Relaxed structures from a DFT study of an adlayer of atomic N on Si-terminated TaSi2(10-12)

They can include metastable forms and reference structures, such as a clean host or a free molecule. Learned potentials proposed many of the starting structures, and made any amorphous part.

A slab (N6Si60Ta27), relaxed in rev-vdW-DF2 with the first 45 atoms held:
93
Lattice="14.3049 0 0 -4.6427 10.6756 0 0 0 22.5" pbc="T T F"
Si 10.787 1.638 6
Si 6.519 2.264 6.038
Si -0.298 5.197 6
Si 9.74 5.822 6.038
Si 2.923 8.755 6
Si -1.344 9.381 6.038
Si 13.721 0.529 6.488
Si 2.636 4.087 6.488
Si 5.857 7.646 6.488
Ta 8.317 0.564 6.88
Si 4.068 1.101 6.86
Ta 11.538 4.123 6.88
Si 7.289 4.66 6.86
Ta 0.454 7.681 6.88
Si 10.509 8.218 6.86
Ta 0.257 3.004 7.31
Ta 3.478 6.563 7.31
Ta 6.698 10.121 7.31
Ta 1.67 0.107 7.74
Ta 4.891 3.665 7.74
Ta 8.112 7.224 7.74
Si 9.069 3.049 7.759
Si -2.015 6.607 7.759
Si 1.205 10.166 7.759
Si 12.182 1.921 8.132
Si 1.098 5.48 8.132
Si 4.319 9.038 8.132
Si 6.761 2.045 8.581
Si 2.493 2.671 8.62
Si 9.981 5.604 8.581
Si 5.714 6.229 8.62
Si -1.103 9.162 8.581
Si 8.935 9.788 8.62
Si 9.695 0.936 9.069
Si -1.389 4.494 9.069
Si 1.831 8.053 9.069
Si 0.042 1.508 9.442
Si 3.263 5.067 9.442
Si 6.483 8.625 9.442
Ta 4.291 0.971 9.461
Ta 7.512 4.53 9.461
Ta 10.733 8.088 9.461
Ta 10.536 3.411 9.891
Ta -0.548 6.97 9.891
Ta 2.672 10.528 9.891
Ta 11.941 0.509 10.331
Si 5.069 3.458 10.316
Ta 0.856 4.064 10.341
Si 8.294 7.011 10.306
Ta 4.056 7.627 10.286
Si -2.801 10.567 10.321
Si 8.181 2.309 10.7
Si 11.416 5.85 10.672
Si 0.334 9.414 10.662
Si 2.726 2.44 11.181
Si 12.786 3.06 11.188
Si 5.951 6.051 11.187
Si 1.677 6.588 11.158
Si 9.178 9.568 11.167
Si 4.918 10.158 11.203
Si 5.721 1.36 11.637
Si 8.86 4.851 11.647
Si -2.197 8.421 11.639
Ta 0.312 1.355 12.029
Ta 3.555 4.917 12.017
Ta 6.769 8.471 11.99
Si -0.755 5.447 12.13
Si 10.374 1.927 12.165
Si 2.466 9.145 12.178
Ta 6.441 3.844 12.469
Ta 9.736 7.288 12.534
Ta 3.259 0.195 12.558
Ta 7.962 0.896 12.872
Ta 11.074 4.512 12.854
Si 3.888 7.365 12.918
Ta 0.024 8.108 12.86
Si 12.295 0.193 13.099
Si 1.252 3.825 13.089
N 1.45 0.254 13.405
N 4.678 3.828 13.428
N 7.982 7.432 13.408
Si 12.651 2.561 13.6
Si 3.413 2.652 13.633
Si 1.715 6.209 13.623
Si 9.84 9.743 13.606
Si 8.826 3.256 13.652
N 5.373 7.928 13.749
Si 5.236 9.823 13.683
Si 6.603 6.466 13.793
Si 5.745 0.261 13.914
Si -1.976 6.911 13.861
N -0.194 9.809 13.933
N 10.782 6.205 13.991

A slab (N9Si60Ta27), relaxed in rev-vdW-DF2 with the first 45 atoms held:
96
Lattice="14.3049 0 0 -4.6427 10.6756 0 0 0 22.5" pbc="T T F"
Si 10.787 1.638 6
Si 6.519 2.264 6.038
Si -0.298 5.197 6
Si 9.74 5.822 6.038
Si 2.923 8.755 6
Si -1.344 9.381 6.038
Si 13.721 0.529 6.488
Si 2.636 4.087 6.488
Si 5.857 7.646 6.488
Ta 8.317 0.564 6.88
Si 4.068 1.101 6.86
Ta 11.538 4.123 6.88
Si 7.289 4.66 6.86
Ta 0.454 7.681 6.88
Si 10.509 8.218 6.86
Ta 0.257 3.004 7.31
Ta 3.478 6.563 7.31
Ta 6.698 10.121 7.31
Ta 1.67 0.107 7.74
Ta 4.891 3.665 7.74
Ta 8.112 7.224 7.74
Si 9.069 3.049 7.759
Si -2.015 6.607 7.759
Si 1.205 10.166 7.759
Si 12.182 1.921 8.132
Si 1.098 5.48 8.132
Si 4.319 9.038 8.132
Si 6.761 2.045 8.581
Si 2.493 2.671 8.62
Si 9.981 5.604 8.581
Si 5.714 6.229 8.62
Si -1.103 9.162 8.581
Si 8.935 9.788 8.62
Si 9.695 0.936 9.069
Si -1.389 4.494 9.069
Si 1.831 8.053 9.069
Si 0.042 1.508 9.442
Si 3.263 5.067 9.442
Si 6.483 8.625 9.442
Ta 4.291 0.971 9.461
Ta 7.512 4.53 9.461
Ta 10.733 8.088 9.461
Ta 10.536 3.411 9.891
Ta -0.548 6.97 9.891
Ta 2.672 10.528 9.891
Ta 11.932 0.5 10.292
Si 5.076 3.456 10.329
Ta 0.848 4.058 10.291
Si 8.296 7.015 10.329
Ta 4.069 7.617 10.292
Si -2.788 10.573 10.329
Si 8.177 2.289 10.672
Si 11.398 5.848 10.672
Si 0.313 9.407 10.673
Si 2.757 2.485 11.217
Si 12.758 3.017 11.174
Si 5.978 6.043 11.217
Si 1.674 6.575 11.174
Si 9.198 9.601 11.217
Si 4.894 10.134 11.174
Si 5.629 1.366 11.671
Si 8.85 4.925 11.671
Si -2.234 8.483 11.671
Ta 0.324 1.364 12.008
Ta 3.545 4.922 12.008
Ta 6.766 8.481 12.008
Si 10.291 2.006 12.141
Si -0.793 5.564 12.14
Si 2.428 9.122 12.141
Ta 3.242 0.225 12.55
Ta 9.683 7.342 12.55
Ta 6.462 3.783 12.55
Si 11.802 0.293 12.904
Ta 7.893 0.954 12.865
Si 0.717 3.85 12.903
Ta 11.113 4.511 12.864
Si 3.939 7.41 12.904
Ta 0.029 8.07 12.865
N 1.539 0.497 13.51
N 4.76 4.055 13.508
N 7.981 7.614 13.509
Si 12.998 2.764 13.747
Si 1.914 6.321 13.747
Si 5.135 9.881 13.747
N 13.222 0.921 13.788
N 2.138 4.476 13.787
N 5.359 8.037 13.788
Si 9.012 3.541 13.887
Si -2.074 7.101 13.884
Si 1.147 10.66 13.884
N 7.549 2.687 13.973
Si 3.427 3.085 14.033
N 10.77 6.246 13.974
Si 6.649 6.646 14.039
N -0.314 9.804 13.974
Si -4.435 10.203 14.038

A slab (N9Si60Ta27), relaxed in rev-vdW-DF2 with the first 45 atoms held:
96
Lattice="14.3049 0 0 -4.6427 10.6756 0 0 0 22.5" pbc="T T F"
Si 10.787 1.638 6
Si 6.519 2.264 6.038
Si -0.298 5.197 6
Si 9.74 5.822 6.038
Si 2.923 8.755 6
Si -1.344 9.381 6.038
Si 13.721 0.529 6.488
Si 2.636 4.087 6.488
Si 5.857 7.646 6.488
Ta 8.317 0.564 6.88
Si 4.068 1.101 6.86
Ta 11.538 4.123 6.88
Si 7.289 4.66 6.86
Ta 0.454 7.681 6.88
Si 10.509 8.218 6.86
Ta 0.257 3.004 7.31
Ta 3.478 6.563 7.31
Ta 6.698 10.121 7.31
Ta 1.67 0.107 7.74
Ta 4.891 3.665 7.74
Ta 8.112 7.224 7.74
Si 9.069 3.049 7.759
Si -2.015 6.607 7.759
Si 1.205 10.166 7.759
Si 12.182 1.921 8.132
Si 1.098 5.48 8.132
Si 4.319 9.038 8.132
Si 6.761 2.045 8.581
Si 2.493 2.671 8.62
Si 9.981 5.604 8.581
Si 5.714 6.229 8.62
Si -1.103 9.162 8.581
Si 8.935 9.788 8.62
Si 9.695 0.936 9.069
Si -1.389 4.494 9.069
Si 1.831 8.053 9.069
Si 0.042 1.508 9.442
Si 3.263 5.067 9.442
Si 6.483 8.625 9.442
Ta 4.291 0.971 9.461
Ta 7.512 4.53 9.461
Ta 10.733 8.088 9.461
Ta 10.536 3.411 9.891
Ta -0.548 6.97 9.891
Ta 2.672 10.528 9.891
Ta 11.922 0.506 10.332
Si 5.065 3.469 10.314
Ta 0.838 4.064 10.333
Si 8.286 7.028 10.314
Ta 4.058 7.623 10.332
Si -2.798 10.585 10.314
Si 8.211 2.294 10.657
Si 11.432 5.853 10.656
Si 0.348 9.411 10.657
Si 2.722 2.472 11.174
Si 12.763 3.055 11.188
Si 5.943 6.031 11.174
Si 1.678 6.614 11.188
Si 9.164 9.589 11.174
Si 4.899 10.172 11.188
Si 5.716 1.316 11.588
Si 8.937 4.874 11.588
Si -2.147 8.433 11.588
Ta 0.324 1.377 12.062
Si 10.325 1.93 12.094
Ta 3.545 4.935 12.063
Si -0.76 5.489 12.093
Ta 6.766 8.494 12.063
Si 2.462 9.047 12.094
Ta 3.31 0.179 12.559
Ta 6.531 3.737 12.559
Ta 9.752 7.295 12.56
Ta 7.902 0.957 12.836
Ta 11.123 4.515 12.836
Ta 0.038 8.073 12.836
Si 12.309 0.507 13.068
Si 1.225 4.065 13.068
Si 4.444 7.625 13.067
N 1.54 0.088 13.32
N 4.76 3.646 13.32
N 7.981 7.205 13.32
Si 3.396 2.655 13.642
Si 6.616 6.213 13.641
Si 9.837 9.772 13.643
N 0.32 2.773 13.774
Si 12.879 2.775 13.77
Si 1.795 6.333 13.769
N 3.54 6.332 13.774
Si 5.016 9.893 13.77
N 6.761 9.89 13.774
N 7.62 2.708 13.96
Si 9.21 3.293 13.986
N 10.841 6.268 13.959
Si -1.873 6.85 13.988
N -0.244 9.824 13.96
Si 1.347 10.41 13.986

A slab (N9Si60Ta27), relaxed in rev-vdW-DF2 with the first 45 atoms held:
96
Lattice="14.3049 0 0 -4.6427 10.6756 0 0 0 22.5" pbc="T T F"
Si 10.787 1.638 6
Si 6.519 2.264 6.038
Si -0.298 5.197 6
Si 9.74 5.822 6.038
Si 2.923 8.755 6
Si -1.344 9.381 6.038
Si 13.721 0.529 6.488
Si 2.636 4.087 6.488
Si 5.857 7.646 6.488
Ta 8.317 0.564 6.88
Si 4.068 1.101 6.86
Ta 11.538 4.123 6.88
Si 7.289 4.66 6.86
Ta 0.454 7.681 6.88
Si 10.509 8.218 6.86
Ta 0.257 3.004 7.31
Ta 3.478 6.563 7.31
Ta 6.698 10.121 7.31
Ta 1.67 0.107 7.74
Ta 4.891 3.665 7.74
Ta 8.112 7.224 7.74
Si 9.069 3.049 7.759
Si -2.015 6.607 7.759
Si 1.205 10.166 7.759
Si 12.182 1.921 8.132
Si 1.098 5.48 8.132
Si 4.319 9.038 8.132
Si 6.761 2.045 8.581
Si 2.493 2.671 8.62
Si 9.981 5.604 8.581
Si 5.714 6.229 8.62
Si -1.103 9.162 8.581
Si 8.935 9.788 8.62
Si 9.695 0.936 9.069
Si -1.389 4.494 9.069
Si 1.831 8.053 9.069
Si 0.042 1.508 9.442
Si 3.263 5.067 9.442
Si 6.483 8.625 9.442
Ta 4.291 0.971 9.461
Ta 7.512 4.53 9.461
Ta 10.733 8.088 9.461
Ta 10.536 3.411 9.891
Ta -0.548 6.97 9.891
Ta 2.672 10.528 9.891
Ta 11.91 0.483 10.29
Si 5.072 3.472 10.325
Ta 0.867 4.062 10.311
Si 8.297 7.011 10.306
Ta 4.055 7.611 10.3
Si -2.804 10.58 10.288
Si 8.18 2.271 10.677
Si 11.409 5.854 10.696
Si 0.324 9.403 10.652
Si 2.755 2.461 11.191
Si 12.765 3.032 11.197
Si 5.961 6.043 11.179
Si 1.671 6.615 11.189
Si 9.196 9.636 11.173
Si 4.892 10.104 11.205
Si 5.753 1.395 11.603
Si -2.216 8.429 11.638
Si 8.948 4.934 11.683
Ta 0.358 1.406 12.049
Ta 3.542 4.91 12.033
Ta 6.813 8.446 11.98
Si -0.738 5.485 12.132
Si 2.427 9.096 12.117
Si 10.308 2.007 12.178
Ta 9.7 7.417 12.443
Ta 3.262 0.203 12.459
Ta 6.523 3.837 12.543
Si 11.776 0.261 12.895
Ta 11.229 4.423 12.874
Si 3.896 7.377 12.921
Ta -0.027 8.176 12.881
Si 1.216 4.179 12.987
Ta 7.97 0.912 13.126
N 1.582 0.227 13.406
N 4.737 3.924 13.427
N 7.998 7.484 13.451
Si -2.229 6.83 13.642
Si 3.623 2.638 13.749
N 0.494 2.825 13.732
Si 1.757 6.421 13.726
N 13.239 0.75 13.75
Si 6.661 6.466 13.84
N 5.386 7.895 13.786
Si 5.318 9.699 13.812
Si 9.842 9.985 13.752
Si 13.094 2.633 13.911
N 7.627 2.79 13.93
Si 9.077 3.703 13.918
N -0.131 9.88 13.861
Si 5.379 0.675 14.109
N 4.128 10.6 14.563

A slab (N9Si60Ta27), relaxed in rev-vdW-DF2 with the first 45 atoms held:
96
Lattice="14.3049 0 0 -4.6427 10.6756 0 0 0 22.5" pbc="T T F"
Si 10.787 1.638 6
Si 6.519 2.264 6.038
Si -0.298 5.197 6
Si 9.74 5.822 6.038
Si 2.923 8.755 6
Si -1.344 9.381 6.038
Si 13.721 0.529 6.488
Si 2.636 4.087 6.488
Si 5.857 7.646 6.488
Ta 8.317 0.564 6.88
Si 4.068 1.101 6.86
Ta 11.538 4.123 6.88
Si 7.289 4.66 6.86
Ta 0.454 7.681 6.88
Si 10.509 8.218 6.86
Ta 0.257 3.004 7.31
Ta 3.478 6.563 7.31
Ta 6.698 10.121 7.31
Ta 1.67 0.107 7.74
Ta 4.891 3.665 7.74
Ta 8.112 7.224 7.74
Si 9.069 3.049 7.759
Si -2.015 6.607 7.759
Si 1.205 10.166 7.759
Si 12.182 1.921 8.132
Si 1.098 5.48 8.132
Si 4.319 9.038 8.132
Si 6.761 2.045 8.581
Si 2.493 2.671 8.62
Si 9.981 5.604 8.581
Si 5.714 6.229 8.62
Si -1.103 9.162 8.581
Si 8.935 9.788 8.62
Si 9.695 0.936 9.069
Si -1.389 4.494 9.069
Si 1.831 8.053 9.069
Si 0.042 1.508 9.442
Si 3.263 5.067 9.442
Si 6.483 8.625 9.442
Ta 4.291 0.971 9.461
Ta 7.512 4.53 9.461
Ta 10.733 8.088 9.461
Ta 10.536 3.411 9.891
Ta -0.548 6.97 9.891
Ta 2.672 10.528 9.891
Ta 11.923 0.502 10.333
Si 5.065 3.476 10.316
Ta 0.85 4.059 10.339
Si 8.284 7.03 10.316
Ta 4.052 7.63 10.338
Si -2.818 10.576 10.296
Si 0.358 9.401 10.646
Si 8.21 2.291 10.664
Si 11.434 5.856 10.65
Si 2.742 2.479 11.207
Si 12.765 3.057 11.189
Si 5.948 6.044 11.167
Si 1.69 6.618 11.183
Si 9.172 9.594 11.177
Si 4.885 10.174 11.195
Si 5.732 1.332 11.563
Si 8.945 4.889 11.589
Si -2.146 8.438 11.584
Ta 0.323 1.385 12.063
Si 10.323 1.921 12.086
Ta 3.556 4.949 12.071
Si -0.752 5.48 12.086
Ta 6.76 8.509 12.079
Si 2.473 9.09 12.154
Ta 3.267 0.186 12.472
Ta 6.564 3.758 12.537
Ta 9.754 7.31 12.558
Ta 11.134 4.535 12.835
Ta 7.893 0.984 12.86
Ta 0.043 8.123 12.86
Si 12.313 0.523 13.066
Si 1.21 4.083 13.066
Si 4.44 7.633 13.052
N 4.791 3.696 13.305
N 7.987 7.22 13.328
N 1.553 0.137 13.363
Si 6.626 6.221 13.631
Si 9.865 9.79 13.632
Si 3.539 2.593 13.721
Si 1.816 6.356 13.749
N 0.322 2.786 13.779
Si 12.885 2.791 13.772
N 3.557 6.348 13.793
N -0.128 9.848 13.835
Si 5.014 9.927 13.779
N 6.763 9.908 13.772
N 7.652 2.736 13.96
Si 9.248 3.3 13.988
N 10.854 6.277 13.957
Si -1.866 6.877 13.97
Si 5.41 0.609 14.112

A slab (N12Si60Ta27), relaxed in rev-vdW-DF2 with the first 45 atoms held:
99
Lattice="14.3049 0 0 -4.6427 10.6756 0 0 0 22.5" pbc="T T F"
Si 10.787 1.638 6
Si 6.519 2.264 6.038
Si -0.298 5.197 6
Si 9.74 5.822 6.038
Si 2.923 8.755 6
Si -1.344 9.381 6.038
Si 13.721 0.529 6.488
Si 2.636 4.087 6.488
Si 5.857 7.646 6.488
Ta 8.317 0.564 6.88
Si 4.068 1.101 6.86
Ta 11.538 4.123 6.88
Si 7.289 4.66 6.86
Ta 0.454 7.681 6.88
Si 10.509 8.218 6.86
Ta 0.257 3.004 7.31
Ta 3.478 6.563 7.31
Ta 6.698 10.121 7.31
Ta 1.67 0.107 7.74
Ta 4.891 3.665 7.74
Ta 8.112 7.224 7.74
Si 9.069 3.049 7.759
Si -2.015 6.607 7.759
Si 1.205 10.166 7.759
Si 12.182 1.921 8.132
Si 1.098 5.48 8.132
Si 4.319 9.038 8.132
Si 6.761 2.045 8.581
Si 2.493 2.671 8.62
Si 9.981 5.604 8.581
Si 5.714 6.229 8.62
Si -1.103 9.162 8.581
Si 8.935 9.788 8.62
Si 9.695 0.936 9.069
Si -1.389 4.494 9.069
Si 1.831 8.053 9.069
Si 0.042 1.508 9.442
Si 3.263 5.067 9.442
Si 6.483 8.625 9.442
Ta 4.291 0.971 9.461
Ta 7.512 4.53 9.461
Ta 10.733 8.088 9.461
Ta 10.536 3.411 9.891
Ta -0.548 6.97 9.891
Ta 2.672 10.528 9.891
Ta 11.942 0.518 10.34
Si 5.07 3.476 10.305
Ta 0.838 4.058 10.325
Si 8.289 7.022 10.306
Ta 4.065 7.649 10.345
Si -2.819 10.572 10.293
Si 8.196 2.294 10.638
Si 11.411 5.842 10.666
Si 0.31 9.424 10.715
Si 2.733 2.498 11.162
Si 5.951 6.037 11.165
Si 1.688 6.622 11.2
Si 9.161 9.606 11.214
Si 4.927 10.185 11.213
Si 12.738 3.024 11.307
Si 5.669 1.302 11.619
Si 8.958 4.875 11.572
Si -2.104 8.469 11.584
Si 10.372 1.904 11.947
Si -0.743 5.482 12.032
Ta 0.382 1.337 12.116
Ta 3.593 4.954 12.054
Ta 6.79 8.44 12.057
Si 2.422 9.036 12.165
Ta 3.254 0.266 12.394
Ta 9.785 7.284 12.539
Ta 6.617 3.709 12.568
Ta 7.88 0.976 12.869
Ta 11.109 4.571 12.92
Si 1.273 4.073 13.026
Si 4.435 7.781 13.147
Ta -0.042 7.954 13.073
N 4.811 3.644 13.287
N 8.02 7.166 13.311
N 1.606 0.117 13.429
Si 3.462 2.64 13.616
Si 6.635 6.219 13.637
Si 0.945 10.431 13.62
N 0.352 2.79 13.747
N 3.624 6.366 13.743
Si 9.98 9.705 13.667
Si 12.587 0.364 13.802
N 7.94 2.833 13.764
Si 1.888 6.274 13.772
N 6.834 9.753 13.777
N 10.921 6.349 13.901
Si 5.18 9.82 14.192
Si 9.621 2.417 14.253
Si -1.205 3.024 14.392
N 9.172 0.692 14.5
Si -1.815 6.181 14.549
N 12.221 1.666 14.793
N -1.808 4.519 14.826
N -0.827 7.503 14.752

A slab (N12Si60Ta27), relaxed in rev-vdW-DF2 with the first 45 atoms held:
99
Lattice="14.3049 0 0 -4.6427 10.6756 0 0 0 22.5" pbc="T T F"
Si 10.787 1.638 6
Si 6.519 2.264 6.038
Si -0.298 5.197 6
Si 9.74 5.822 6.038
Si 2.923 8.755 6
Si -1.344 9.381 6.038
Si 13.721 0.529 6.488
Si 2.636 4.087 6.488
Si 5.857 7.646 6.488
Ta 8.317 0.564 6.88
Si 4.068 1.101 6.86
Ta 11.538 4.123 6.88
Si 7.289 4.66 6.86
Ta 0.454 7.681 6.88
Si 10.509 8.218 6.86
Ta 0.257 3.004 7.31
Ta 3.478 6.563 7.31
Ta 6.698 10.121 7.31
Ta 1.67 0.107 7.74
Ta 4.891 3.665 7.74
Ta 8.112 7.224 7.74
Si 9.069 3.049 7.759
Si -2.015 6.607 7.759
Si 1.205 10.166 7.759
Si 12.182 1.921 8.132
Si 1.098 5.48 8.132
Si 4.319 9.038 8.132
Si 6.761 2.045 8.581
Si 2.493 2.671 8.62
Si 9.981 5.604 8.581
Si 5.714 6.229 8.62
Si -1.103 9.162 8.581
Si 8.935 9.788 8.62
Si 9.695 0.936 9.069
Si -1.389 4.494 9.069
Si 1.831 8.053 9.069
Si 0.042 1.508 9.442
Si 3.263 5.067 9.442
Si 6.483 8.625 9.442
Ta 4.291 0.971 9.461
Ta 7.512 4.53 9.461
Ta 10.733 8.088 9.461
Ta 10.536 3.411 9.891
Ta -0.548 6.97 9.891
Ta 2.672 10.528 9.891
Ta 11.936 0.528 10.345
Si 5.064 3.487 10.316
Ta 0.861 4.047 10.322
Si 8.279 7.02 10.307
Si -2.818 10.566 10.295
Ta 4.056 7.66 10.364
Si 8.194 2.301 10.636
Si 11.395 5.84 10.646
Si 0.347 9.382 10.661
Si 2.752 2.474 11.217
Si 5.959 6.051 11.171
Si 1.699 6.629 11.196
Si 9.157 9.616 11.21
Si 4.922 10.19 11.215
Si 12.735 3.029 11.275
Si 5.728 1.346 11.554
Si 8.963 4.883 11.58
Si -2.136 8.442 11.573
Si 10.338 1.926 11.954
Si -0.749 5.447 11.979
Ta 0.364 1.353 12.09
Ta 3.575 4.951 12.083
Ta 6.801 8.448 12.054
Si 2.445 9.085 12.185
Ta 3.268 0.179 12.45
Ta 9.789 7.291 12.537
Ta 6.634 3.748 12.557
Ta 7.9 0.986 12.878
Ta 11.127 4.577 12.935
Ta -0.004 8.104 12.939
Si 1.208 4.137 12.995
Si 4.45 7.753 13.156
N 4.83 3.682 13.285
N 8.021 7.193 13.318
N 1.584 0.16 13.401
Si 9.975 9.719 13.649
N 0.384 2.796 13.727
Si 6.642 6.233 13.651
Si 12.599 0.365 13.825
Si 3.611 2.568 13.764
N 7.922 2.862 13.779
Si 1.847 6.367 13.771
N 3.589 6.381 13.779
N 11.035 6.404 13.817
N -0.104 9.831 13.842
N 6.823 9.78 13.765
Si 5.413 0.639 14.072
Si -1.577 6.221 14.25
Si 5.164 9.836 14.165
Si 9.597 2.453 14.272
Si -1.155 3.013 14.407
N 9.169 0.713 14.515
N -1.771 4.539 14.704
N 12.262 1.67 14.822

A slab (N12Si60Ta27), relaxed in rev-vdW-DF2 with the first 45 atoms held:
99
Lattice="14.3049 0 0 -4.6427 10.6756 0 0 0 22.5" pbc="T T F"
Si 10.787 1.638 6
Si 6.519 2.264 6.038
Si -0.298 5.197 6
Si 9.74 5.822 6.038
Si 2.923 8.755 6
Si -1.344 9.381 6.038
Si 13.721 0.529 6.488
Si 2.636 4.087 6.488
Si 5.857 7.646 6.488
Ta 8.317 0.564 6.88
Si 4.068 1.101 6.86
Ta 11.538 4.123 6.88
Si 7.289 4.66 6.86
Ta 0.454 7.681 6.88
Si 10.509 8.218 6.86
Ta 0.257 3.004 7.31
Ta 3.478 6.563 7.31
Ta 6.698 10.121 7.31
Ta 1.67 0.107 7.74
Ta 4.891 3.665 7.74
Ta 8.112 7.224 7.74
Si 9.069 3.049 7.759
Si -2.015 6.607 7.759
Si 1.205 10.166 7.759
Si 12.182 1.921 8.132
Si 1.098 5.48 8.132
Si 4.319 9.038 8.132
Si 6.761 2.045 8.581
Si 2.493 2.671 8.62
Si 9.981 5.604 8.581
Si 5.714 6.229 8.62
Si -1.103 9.162 8.581
Si 8.935 9.788 8.62
Si 9.695 0.936 9.069
Si -1.389 4.494 9.069
Si 1.831 8.053 9.069
Si 0.042 1.508 9.442
Si 3.263 5.067 9.442
Si 6.483 8.625 9.442
Ta 4.291 0.971 9.461
Ta 7.512 4.53 9.461
Ta 10.733 8.088 9.461
Ta 10.536 3.411 9.891
Ta -0.548 6.97 9.891
Ta 2.672 10.528 9.891
Ta 11.924 0.523 10.302
Si 5.069 3.483 10.296
Ta 0.853 4.051 10.319
Si 8.316 7.016 10.306
Ta 4.069 7.65 10.312
Si -2.77 10.579 10.372
Si 8.18 2.308 10.646
Si 11.354 5.827 10.723
Si 0.295 9.395 10.694
Si 9.244 9.716 11.04
Si 12.759 3.034 11.196
Si 6.015 6.088 11.164
Si 1.681 6.623 11.244
Si 4.876 10.202 11.207
Si 2.777 2.521 11.269
Si 5.691 1.329 11.55
Si -2.106 8.446 11.641
Si 8.938 4.892 11.663
Ta 0.35 1.405 12.03
Ta 3.644 5.077 12.04
Ta 6.84 8.561 11.996
Si 10.241 1.954 12.105
Si -0.777 5.462 12.091
Si 2.455 9.099 12.172
Ta 6.552 3.841 12.387
Ta 3.399 0.209 12.496
Ta 9.793 7.223 12.622
N 8.858 9.032 12.652
Ta 7.818 1.008 12.842
Si 0.918 4.02 12.928
Si 4.516 7.87 12.912
Si 11.721 0.285 12.961
Ta 11.258 4.296 13.226
Ta -0.017 8.026 13.219
Si 7.386 6.211 13.258
N 4.96 3.96 13.463
Si 3.551 3.097 13.742
Si 8.831 3.306 13.656
N 3.905 6.512 13.713
Si 9.913 10.021 13.688
N 0.475 2.634 13.811
N 2.355 4.461 13.836
N 0.018 9.9 13.806
Si 5.017 10.057 13.79
N 13.158 0.585 13.982
N 10.848 6.115 13.973
Si 2.231 6.313 14.039
Si 5.423 0.76 14.134
N 3.791 1.505 14.258
Si 13.215 2.292 14.252
N 10.475 8.644 14.534
Si -2.62 7.491 14.563
N 12.053 3.367 14.684
N -0.988 7.428 14.754

A slab (N12Si60Ta27), relaxed in rev-vdW-DF2 with the first 45 atoms held:
99
Lattice="14.3049 0 0 -4.6427 10.6756 0 0 0 22.5" pbc="T T F"
Si 10.787 1.638 6
Si 6.519 2.264 6.038
Si -0.298 5.197 6
Si 9.74 5.822 6.038
Si 2.923 8.755 6
Si -1.344 9.381 6.038
Si 13.721 0.529 6.488
Si 2.636 4.087 6.488
Si 5.857 7.646 6.488
Ta 8.317 0.564 6.88
Si 4.068 1.101 6.86
Ta 11.538 4.123 6.88
Si 7.289 4.66 6.86
Ta 0.454 7.681 6.88
Si 10.509 8.218 6.86
Ta 0.257 3.004 7.31
Ta 3.478 6.563 7.31
Ta 6.698 10.121 7.31
Ta 1.67 0.107 7.74
Ta 4.891 3.665 7.74
Ta 8.112 7.224 7.74
Si 9.069 3.049 7.759
Si -2.015 6.607 7.759
Si 1.205 10.166 7.759
Si 12.182 1.921 8.132
Si 1.098 5.48 8.132
Si 4.319 9.038 8.132
Si 6.761 2.045 8.581
Si 2.493 2.671 8.62
Si 9.981 5.604 8.581
Si 5.714 6.229 8.62
Si -1.103 9.162 8.581
Si 8.935 9.788 8.62
Si 9.695 0.936 9.069
Si -1.389 4.494 9.069
Si 1.831 8.053 9.069
Si 0.042 1.508 9.442
Si 3.263 5.067 9.442
Si 6.483 8.625 9.442
Ta 4.291 0.971 9.461
Ta 7.512 4.53 9.461
Ta 10.733 8.088 9.461
Ta 10.536 3.411 9.891
Ta -0.548 6.97 9.891
Ta 2.672 10.528 9.891
Ta 11.93 0.543 10.339
Si 5.064 3.466 10.311
Ta 0.842 4.052 10.313
Si 8.285 7.028 10.309
Ta 4.062 7.615 10.337
Si -2.818 10.575 10.306
Si 11.401 5.852 10.644
Si 8.212 2.3 10.672
Si 0.341 9.377 10.658
Si 2.721 2.473 11.168
Si 5.957 6.023 11.172
Si 1.684 6.631 11.205
Si 9.137 9.625 11.215
Si 4.936 10.181 11.203
Si 12.731 3.02 11.28
Si 5.733 1.337 11.561
Si 8.934 4.862 11.593
Si -2.095 8.47 11.595
Ta 3.543 4.934 12.046
Si -0.764 5.427 11.988
Ta 0.376 1.376 12.109
Si 10.326 1.912 12.081
Ta 6.787 8.465 12.076
Si 2.49 9.029 12.06
Ta 3.306 0.203 12.512
Ta 9.795 7.305 12.541
Ta 6.527 3.72 12.561
Ta 7.89 0.969 12.862
Ta 11.127 4.57 12.869
Si 1.204 4.122 13.023
Si 4.468 7.614 13.078
Ta -0.02 8.072 13.173
N 4.756 3.657 13.312
N 8.022 7.173 13.303
N 1.55 0.154 13.381
Si 6.652 6.191 13.625
Si 3.386 2.682 13.656
N 0.322 2.807 13.735
Si 1.862 6.307 13.747
Si 9.945 9.71 13.659
N 0.093 10.157 13.655
N 3.584 6.312 13.785
N 6.732 9.783 13.79
Si 4.993 9.854 13.778
N 10.914 6.375 13.894
Si 12.561 0.291 13.957
N 7.638 2.647 13.976
Si 9.219 3.291 13.97
Si 1.694 9.872 14.27
Si -1.219 2.982 14.441
Si -1.871 6.135 14.602
N -1.85 4.478 14.82
N -0.822 7.397 14.758
N 12.286 1.616 14.912
